Relaxed crystal structures

U2Ir3Si5 (Ibam), relaxed in r2SCAN:
{"group": "Ibam", "cell": {"a": 9.923, "b": 11.421, "c": 5.923}, "sites": [["U", "8j", 0.2264, 0.3678, 0], ["Ir", "4a", 0, 0, 0.25], ["Ir", "8j", 0.1139, 0.6403, 0], ["Si", "4b", 0.5, 0, 0.25], ["Si", "8g", 0, 0.2265, 0.25], ["Si", "8j", 0.1532, 0.1065, 0]]}

Sc2Ir3Si5 (C2/c), relaxed in r2SCAN:
{"group": "I2/c", "cell": {"a": 9.717, "b": 11.553, "c": 5.585, "beta": 94.2}, "sites": [["Sc", "8f", 0.2271, 0.3623, 0.9973], ["Ir", "4e", 0, 0.003, 0.25], ["Ir", "8f", 0.1035, 0.6409, 0.9712], ["Si", "4e", 0, 0.5174, 0.25], ["Si", "4e", 0, 0.2079, 0.25], ["Si", "4e", 0, 0.772, 0.25], ["Si", "8f", 0.1643, 0.1034, 0]]}

Th2Ir3Si5 (Ibam), relaxed in r2SCAN:
{"group": "Ibam", "cell": {"a": 10.046, "b": 11.577, "c": 5.953}, "sites": [["Th", "8j", 0.2306, 0.3699, 0], ["Ir", "4a", 0, 0, 0.25], ["Ir", "8j", 0.115, 0.6381, 0], ["Si", "4b", 0.5, 0, 0.25], ["Si", "8g", 0, 0.2297, 0.25], ["Si", "8j", 0.1491, 0.1098, 0]]}

Y2Rh3Si5 (C2/c), relaxed in r2SCAN:
{"group": "I2/c", "cell": {"a": 9.771, "b": 11.755, "c": 5.669, "beta": 92.5}, "sites": [["Y", "8f", 0.2326, 0.3663, 0.9944], ["Rh", "4e", 0, 0.0022, 0.25], ["Rh", "8f", 0.1013, 0.6394, 0.9754], ["Si", "4e", 0, 0.5113, 0.25], ["Si", "4e", 0, 0.2115, 0.25], ["Si", "4e", 0, 0.7756, 0.25], ["Si", "8f", 0.1609, 0.1046, 0.0005]]}

Y2Ir3Si5 (Ibam), relaxed in PBE:
{"group": "Ibam", "cell": {"a": 9.991, "b": 11.455, "c": 5.845}, "sites": [["Y", "8j", 0.2294, 0.3694, 0], ["Ir", "4a", 0, 0, 0.25], ["Ir", "8j", 0.1138, 0.6396, 0], ["Si", "4b", 0.5, 0, 0.25], ["Si", "8g", 0, 0.2261, 0.25], ["Si", "8j", 0.1557, 0.1059, 0]]}

Y2Pt3Si5 (Ibam), relaxed in r2SCAN:
{"group": "Ibam", "cell": {"a": 9.968, "b": 11.325, "c": 6.015}, "sites": [["Y", "8j", 0.2301, 0.371, 0], ["Pt", "4a", 0, 0, 0.25], ["Pt", "8j", 0.1139, 0.6368, 0], ["Si", "4b", 0.5, 0, 0.25], ["Si", "8g", 0, 0.2291, 0.25], ["Si", "8j", 0.15, 0.1133, 0]]}

Ru3Rh2Si5 (P4/mmm), relaxed in r2SCAN:
{"group": "P4/mmm", "cell": {"a": 2.949, "c": 14.442}, "sites": [["Ru", "1a", 0, 0, 0], ["Rh", "2g", 0, 0, 0.1996], ["Ru", "2g", 0, 0, 0.3992], ["Si", "2h", 0.5, 0.5, 0.0998], ["Si", "2h", 0.5, 0.5, 0.3007], ["Si", "1d", 0.5, 0.5, 0.5]]}
